Relaxed point defects in ScTaO4 (I41md)

Each is one defect in a periodic cell, named by the atoms that it adds and removes. Nearby atoms may have rearranged, and its site needn't be the most stable one. Unless it was free, the lattice is the bulk crystal's, which may come from another functional.

N in place of one O atom (NO47Sc12Ta12, charge +1, atomic moments summing to 1.4 μB), loosely relaxed in r2SCAN:
72
Lattice="6.7284 -6.7284 0 3.3642 -3.3642 9.432 -3.3642 -10.0926 3.144" pbc="T T T"
Sc 3.363 -3.376 0.078
O 6.729 -8.069 1.552
Sc 3.356 -6.712 1.627
O -0.018 -5.407 1.563
Ta -0.015 -3.422 1.566
O 3.36 -8.774 1.69
O 3.364 -4.658 1.731
O -1.354 -10.138 3.132
O 1.332 -10.065 3.124
O 5.39 -10.062 3.12
Ta 3.358 -10.026 3.107
O 1.329 -3.367 3.123
Ta 3.335 -3.355 3.138
Sc 0.005 -6.747 3.223
Sc 6.735 -6.871 3.289
O 2.072 -6.72 3.302
O 4.683 -6.695 3.278
O 2.077 -13.468 3.356
O 4.656 -13.463 3.357
N 3.372 -15.386 4.587
O 3.363 -11.309 4.708
O 3.378 -8.716 4.682
Ta 3.383 -6.696 4.704
O 3.372 -4.684 4.695
Ta 3.366 -13.236 4.787
Sc -0.001 -10.094 4.787
Sc 6.716 -10.117 4.786
O 0.006 -12.156 4.874
O 6.74 -8.056 4.907
O -0.012 -8.032 4.883
O -0.001 -5.44 4.875
O 2.032 -13.446 6.274
O 4.697 -13.444 6.276
O 4.712 -6.753 6.265
Ta 0.03 -6.729 6.29
O 2.034 -6.747 6.257
O -1.311 -10.074 6.443
O 8.02 -10.098 6.447
Sc 3.355 -10.01 6.366
O 1.292 -10.082 6.455
O 5.423 -10.095 6.454
O 6.724 -14.795 7.842
O -0.012 -12.108 7.821
O 6.726 -12.132 7.844
Sc 3.361 -13.486 7.943
Ta -0.001 -10.081 7.871
Ta 6.721 -10.104 7.856
O 6.733 -8.076 7.858
Sc 3.375 -6.78 7.915
O 3.36 -4.726 7.9
O 3.37 -15.558 8.018
O 3.359 -11.4 8.005
O 3.351 -8.807 8.048
Ta 3.357 -3.545 9.346
O 5.398 -16.835 9.435
O 1.326 -10.116 9.423
Ta 3.361 -10.145 9.432
O 5.384 -10.097 9.416
O 8.081 -10.125 9.417
Ta 3.374 -16.814 9.469
Sc 6.724 -13.484 9.492
Sc -0.005 -13.409 9.464
O 2.064 -13.463 9.596
O 4.656 -13.471 9.599
O 2.064 -6.727 9.582
O 4.659 -6.725 9.591
O 3.372 -15.495 10.996
Ta 3.361 -13.461 11.011
O 3.349 -11.441 10.997
Sc 6.734 -16.854 11.109
O 6.731 -14.758 11.193
O 0.004 -12.201 11.196

N in place of one O atom (NO47Sc12Ta12, charge +3), loosely relaxed in r2SCAN:
72
Lattice="6.7284 -6.7284 0 3.3642 -3.3642 9.432 -3.3642 -10.0926 3.144" pbc="T T T"
Sc 3.357 -3.381 0.161
O 6.731 -8.075 1.503
Sc 3.349 -6.733 1.636
O -0.056 -5.419 1.556
Ta 0.01 -3.391 1.578
O 3.272 -8.816 1.671
O 3.337 -4.669 1.794
O -1.371 -10.06 3.123
O 1.304 -10.132 3.054
Ta 3.365 -10.072 3.13
O 5.379 -10.008 3.133
Sc 6.759 -6.873 3.099
O 1.312 -3.318 3.131
Sc -0.017 -6.754 3.192
Ta 3.337 -3.361 3.179
O 2.067 -13.459 3.3
O 4.65 -13.506 3.288
O 2.047 -6.732 3.271
O 4.689 -6.693 3.344
O 3.346 -15.512 4.706
Ta 3.351 -13.457 4.71
O 3.367 -11.435 4.68
O 3.332 -8.739 4.68
Ta 3.303 -6.716 4.679
O 3.33 -4.691 4.7
Sc -0.001 -10.104 4.759
Sc 6.731 -10.056 4.784
O 0.006 -8.032 4.849
O -0.027 -5.416 4.846
O 0.006 -12.156 4.909
O 6.758 -7.869 4.924
Ta -0.009 -6.744 6.242
O 2.029 -13.498 6.299
O 4.689 -13.491 6.266
Sc 3.398 -10.067 6.314
O 2.012 -6.678 6.255
O 4.658 -6.676 6.275
O -1.285 -10.064 6.441
O 1.329 -10.106 6.374
O 5.435 -10.002 6.436
Sc 3.362 -3.384 6.35
O 8.007 -10.111 6.466
Ta 6.536 -6.833 6.51
O 6.851 -14.785 7.79
Ta 0.102 -10.078 7.772
Sc 3.335 -13.336 7.855
O -0.03 -12.085 7.875
O 6.625 -12.144 7.87
Ta 6.696 -10.198 7.855
O 6.804 -8.075 7.91
Sc 3.285 -6.707 7.945
O 3.409 -11.388 7.997
O 3.323 -8.794 7.997
O 3.368 -4.645 8.03
N 4.348 -15.357 8.839
O 5.286 -16.388 9.29
O 1.303 -10.123 9.402
Ta 3.366 -10.056 9.424
O 8.027 -10.106 9.415
O 5.372 -10.037 9.408
Ta 9.978 -10.043 9.405
O 4.629 -14.124 9.495
O 2.105 -13.53 9.521
Sc 6.789 -13.524 9.495
O 4.635 -6.784 9.596
O 2.052 -6.715 9.601
O 3.419 -11.522 10.887
Sc 6.765 -16.791 11.102
O 3.191 -15.521 11.127
Ta 3.213 -13.506 11.111
O -0.044 -12.137 11.123
O 6.793 -14.758 11.178

N in place of one O atom (NO47Sc12Ta12, atomic moments summing to 0.7 μB), loosely relaxed in r2SCAN:
72
Lattice="6.7284 -6.7284 0 3.3642 -3.3642 9.432 -3.3642 -10.0926 3.144" pbc="T T T"
Sc 3.361 -3.363 0.073
O 6.73 -8.092 1.543
Sc 3.354 -6.727 1.642
O 0.001 -5.403 1.562
Ta -0.001 -3.382 1.573
O 3.367 -8.785 1.725
O 3.368 -4.656 1.739
O -1.347 -10.078 3.144
O 1.332 -10.078 3.126
Ta 3.365 -10.081 3.146
O 5.394 -10.083 3.128
O 1.334 -3.363 3.131
Sc 6.73 -6.801 3.231
Sc 0.003 -6.732 3.219
O 2.065 -13.435 3.32
O 4.666 -13.433 3.317
O 2.067 -6.722 3.309
O 4.669 -6.721 3.297
N 3.37 -15.465 4.713
Ta 3.37 -13.401 4.734
O 3.364 -11.362 4.703
O 3.369 -8.734 4.7
Ta 3.372 -6.719 4.717
O 3.373 -4.693 4.692
Sc 0.006 -10.088 4.79
Sc 6.727 -10.103 4.786
O -0.008 -12.151 4.876
O -0.007 -8.023 4.888
O 6.733 -8.047 4.919
O 0.007 -5.43 4.879
Ta -0.003 -13.446 6.291
O 2.024 -13.422 6.275
O 4.707 -13.417 6.278
Ta 0.009 -6.72 6.298
O 2.03 -6.729 6.268
O 4.704 -6.732 6.271
O -1.302 -10.09 6.45
Sc 3.36 -10.073 6.359
O 1.297 -10.08 6.457
O 5.43 -10.09 6.463
O 8.025 -10.098 6.451
O 6.72 -14.788 7.844
O -0.011 -12.11 7.843
Sc 3.364 -13.463 7.929
O 6.743 -12.115 7.855
Ta -0.003 -10.087 7.869
Ta 6.728 -10.086 7.862
O 6.741 -8.064 7.856
Sc 3.366 -6.733 7.925
O 3.367 -15.531 8.025
O 3.363 -11.392 8.022
O 3.365 -8.796 8.031
O 3.369 -4.686 7.975
Ta 3.366 -16.811 9.443
O 5.394 -16.809 9.426
O 1.335 -10.09 9.417
Ta 3.363 -10.099 9.434
O 5.394 -10.094 9.418
O 8.08 -10.078 9.434
Ta 3.362 -3.398 9.409
Sc 0 -13.455 9.495
Sc 6.731 -13.457 9.507
O 2.068 -13.454 9.592
O 4.66 -13.456 9.598
O 2.065 -6.742 9.591
O 4.662 -6.739 9.592
O 3.354 -15.478 11
Ta 3.363 -13.451 11.006
O 3.359 -11.43 10.993
Sc 6.729 -16.831 11.081
O 0 -12.168 11.149
O 6.727 -14.753 11.175

N in place of one O atom (NO47Sc12Ta12, charge +2, atomic moments summing to 0.7 μB), loosely relaxed in r2SCAN:
72
Lattice="6.7284 -6.7284 0 3.3642 -3.3642 9.432 -3.3642 -10.0926 3.144" pbc="T T T"
Sc 3.296 -3.437 0.094
O 6.726 -7.961 1.539
Sc 3.359 -6.726 1.615
O -0.006 -5.366 1.574
Ta -0.031 -3.397 1.589
O 3.348 -8.787 1.691
O 3.326 -4.672 1.757
O 1.319 -10.016 3.136
Ta 3.335 -10.014 3.12
O 5.387 -10.039 3.123
O 1.344 -3.29 3.114
O -1.386 -10.066 3.156
Sc 0.035 -6.733 3.235
Sc 6.747 -6.914 3.349
O 2.097 -6.73 3.322
O 4.708 -6.697 3.259
O 4.674 -13.382 3.37
O 2.161 -14.018 3.49
N 2.846 -15.02 4.141
O 3.271 -11.342 4.703
O 3.407 -8.716 4.692
Ta 3.446 -6.688 4.69
O 3.401 -4.681 4.665
O 0.091 -12.171 4.822
Sc -0.006 -10.091 4.789
Sc 6.726 -10.115 4.788
Ta 3.566 -13.214 4.928
O -0.009 -8.022 4.895
O -0.001 -5.442 4.901
O 6.752 -8.054 4.959
Ta 0.013 -13.427 6.272
O 2.074 -13.431 6.268
Ta 0.149 -6.739 6.312
O 2.083 -6.741 6.267
O 4.734 -6.707 6.282
O 4.74 -13.486 6.364
O -1.313 -10.059 6.438
O 5.406 -10.129 6.432
O 8.011 -10.11 6.44
Sc 3.345 -9.987 6.373
O 1.286 -10.072 6.453
O 6.752 -14.796 7.849
O 0.002 -12.101 7.816
O 6.714 -12.149 7.846
Ta 6.71 -10.128 7.838
Ta -0.006 -10.076 7.861
O 6.715 -8.083 7.853
Sc 3.401 -6.753 7.935
O 3.317 -4.686 7.924
O 3.384 -15.565 8.028
Sc 3.327 -13.495 8.007
O 3.355 -11.391 8.016
O 3.359 -8.785 8.05
Ta 3.321 -3.471 9.332
Sc -0.018 -13.422 9.447
O 8.029 -10.175 9.373
O 1.338 -10.084 9.413
Ta 3.389 -10.13 9.43
O 5.378 -10.087 9.421
Ta 3.405 -16.789 9.514
O 5.424 -16.811 9.459
Sc 6.711 -13.497 9.498
O 2.055 -13.502 9.626
O 4.642 -13.457 9.632
O 2.064 -6.698 9.599
O 4.661 -6.689 9.604
Ta 3.345 -13.44 11.045
O 3.322 -11.417 11.001
Sc 6.853 -16.861 11.052
O 3.422 -15.499 11.067
O 0.032 -12.183 11.097
O 6.687 -14.78 11.238

N in place of one O atom (NO127Sc32Ta32, charge -1), loosely relaxed in r2SCAN:
192
Lattice="-13.4569 0 0 0 -13.4569 0 -6.7284 -6.7284 12.576" pbc="T T T"
Ta -13.456 -13.412 0.048
Ta -13.457 -6.758 0.022
Ta -6.729 -6.734 0.004
Ta -6.727 -0.003 0.005
O -12.152 -10.058 0.148
Sc -10.101 -10.093 0.068
Sc -3.356 -10.093 0.068
O -1.304 -10.057 0.149
Sc -10.095 -3.367 0.067
Sc -3.363 -3.367 0.067
O -8.027 -10.099 0.165
O -5.429 -10.1 0.164
O -12.153 -3.377 0.163
O -8.028 -3.369 0.164
O -5.43 -3.37 0.162
O -1.304 -3.376 0.164
O -13.456 -8.042 1.548
Sc -10.11 -13.459 1.637
Sc -3.348 -13.461 1.639
N -13.456 -12.14 1.557
O -6.728 -12.127 1.559
Ta -13.456 -10.211 1.57
Ta -6.727 -10.098 1.576
O -6.727 -8.068 1.558
Sc -10.099 -6.731 1.64
Sc -3.363 -6.731 1.64
O -13.456 -5.394 1.562
O -6.728 -5.397 1.559
Ta -13.456 -3.374 1.567
Ta -6.727 -3.368 1.575
O -13.455 -1.366 1.554
O -6.727 -1.341 1.559
O -10.106 -11.394 1.737
O -3.35 -11.394 1.737
O -10.079 -8.794 1.732
O -3.379 -8.794 1.732
O -10.089 -4.667 1.735
O -3.368 -4.667 1.735
O -10.093 -2.068 1.734
O -3.365 -2.069 1.735
O -14.801 -10.055 3.14
O -12.112 -10.057 3.142
Ta -10.106 -10.089 3.144
O -8.064 -10.098 3.127
O -5.392 -10.098 3.129
Ta -3.351 -10.089 3.144
O -14.794 -3.37 3.134
O -12.119 -3.371 3.135
Ta -10.097 -3.365 3.145
O -8.064 -3.368 3.128
O -5.392 -3.369 3.129
Ta -3.359 -3.366 3.146
Sc -13.457 -13.475 3.198
Sc -6.729 -13.461 3.215
Sc -13.458 -6.759 3.192
Sc -6.729 -6.736 3.217
O -11.387 -13.482 3.318
O -8.792 -13.459 3.302
O -4.664 -13.458 3.304
O -2.07 -13.482 3.318
O -11.389 -6.733 3.31
O -8.792 -6.731 3.304
O -4.666 -6.73 3.306
O -2.069 -6.733 3.308
O -10.081 -15.492 4.704
O -3.374 -15.492 4.704
Ta -10.087 -13.461 4.716
Ta -3.368 -13.461 4.717
O -10.091 -11.433 4.698
O -3.363 -11.432 4.698
O -10.08 -8.759 4.706
O -3.375 -8.759 4.707
Ta -10.09 -6.733 4.717
Ta -3.365 -6.733 4.718
O -10.086 -4.703 4.701
O -3.368 -4.703 4.701
Sc -13.458 -10.095 4.78
Sc -6.73 -10.098 4.779
Sc -13.458 -3.376 4.786
Sc -6.73 -3.37 4.785
O -13.456 -14.776 4.9
O -6.728 -14.762 4.879
O -13.457 -12.161 4.881
O -6.728 -12.165 4.883
O -13.457 -8.035 4.883
O -6.728 -8.03 4.885
O -13.457 -5.437 4.872
O -6.728 -5.433 4.879
O -15.487 -13.461 6.273
Ta -13.457 -13.461 6.281
O -11.426 -13.461 6.271
O -8.756 -13.464 6.279
Ta -6.728 -13.467 6.298
O -4.7 -13.464 6.278
O -15.485 -6.73 6.27
Ta -13.456 -6.73 6.28
O -11.427 -6.73 6.269
O -8.756 -6.728 6.275
Ta -6.728 -6.727 6.301
O -4.699 -6.727 6.275
Sc -16.823 -16.827 6.356
Sc -10.092 -16.827 6.356
Sc -16.823 -10.101 6.356
O -14.758 -10.098 6.45
O -12.157 -10.099 6.449
Sc -10.093 -10.101 6.355
O -8.028 -10.101 6.448
O -5.43 -10.102 6.446
O -14.758 -16.831 6.453
O -12.156 -16.831 6.452
O -8.026 -16.825 6.452
O -5.431 -16.825 6.451
O -13.455 -14.798 7.849
O -13.456 -12.126 7.848
O -6.728 -12.125 7.841
O -13.455 -8.07 7.841
O -6.727 -8.074 7.838
O -13.456 -5.4 7.845
O -6.727 -5.396 7.848
Ta -13.456 -16.825 7.863
Ta -6.728 -16.829 7.869
O -6.727 -14.796 7.851
Sc -16.818 -13.464 7.93
Sc -10.098 -13.463 7.929
Ta -13.456 -10.098 7.858
Ta -6.728 -10.097 7.861
Sc -16.816 -6.734 7.928
Sc -10.099 -6.734 7.928
O -16.816 -15.528 8.021
O -10.098 -15.528 8.021
O -16.816 -11.398 8.019
O -10.098 -11.399 8.019
O -16.82 -8.8 8.019
O -10.094 -8.8 8.019
O -16.818 -4.667 8.022
O -10.095 -4.667 8.022
Ta -16.823 -16.827 9.436
O -14.79 -16.828 9.418
O -12.122 -16.828 9.418
Ta -10.09 -16.826 9.436
O -8.068 -16.821 9.414
O -5.388 -16.822 9.415
Ta -16.823 -10.098 9.433
O -14.791 -10.098 9.414
O -12.123 -10.098 9.416
Ta -10.092 -10.098 9.432
O -8.068 -10.103 9.408
O -5.388 -10.103 9.409
Sc -13.458 -13.462 9.5
Sc -6.729 -13.442 9.517
Sc -6.727 -6.762 9.533
Sc -13.457 -6.738 9.498
O -18.116 -13.459 9.593
O -15.52 -13.459 9.594
O -11.394 -13.459 9.594
O -8.798 -13.459 9.592
O -18.11 -6.732 9.588
O -15.518 -6.737 9.59
O -11.395 -6.736 9.591
O -8.802 -6.732 9.586
O -16.818 -18.161 10.988
O -10.092 -18.16 10.988
O -16.812 -15.488 10.985
O -10.1 -15.488 10.985
Ta -16.823 -13.461 11.008
Ta -10.089 -13.461 11.007
O -16.814 -11.432 10.987
O -10.098 -11.432 10.987
O -16.81 -8.766 10.983
O -10.101 -8.766 10.983
Ta -16.824 -6.735 11.008
Ta -10.087 -6.734 11.008
O -6.728 -18.889 11.15
Sc -13.458 -16.828 11.078
Sc -6.729 -16.822 11.081
Sc -13.459 -10.098 11.072
Sc -6.73 -10.079 11.073
O -6.728 -8.047 11.143
O -13.457 -18.893 11.166
O -13.457 -14.762 11.169
O -6.729 -14.752 11.156
O -13.458 -12.162 11.169
O -6.729 -12.162 11.177
O -13.456 -8.033 11.169
O -18.141 -6.757 12.542
O -8.771 -6.757 12.543
O -18.148 -13.459 12.556
O -15.484 -13.459 12.563
O -11.43 -13.458 12.561
O -8.766 -13.459 12.557
O -15.482 -6.731 12.565
O -11.429 -6.73 12.564
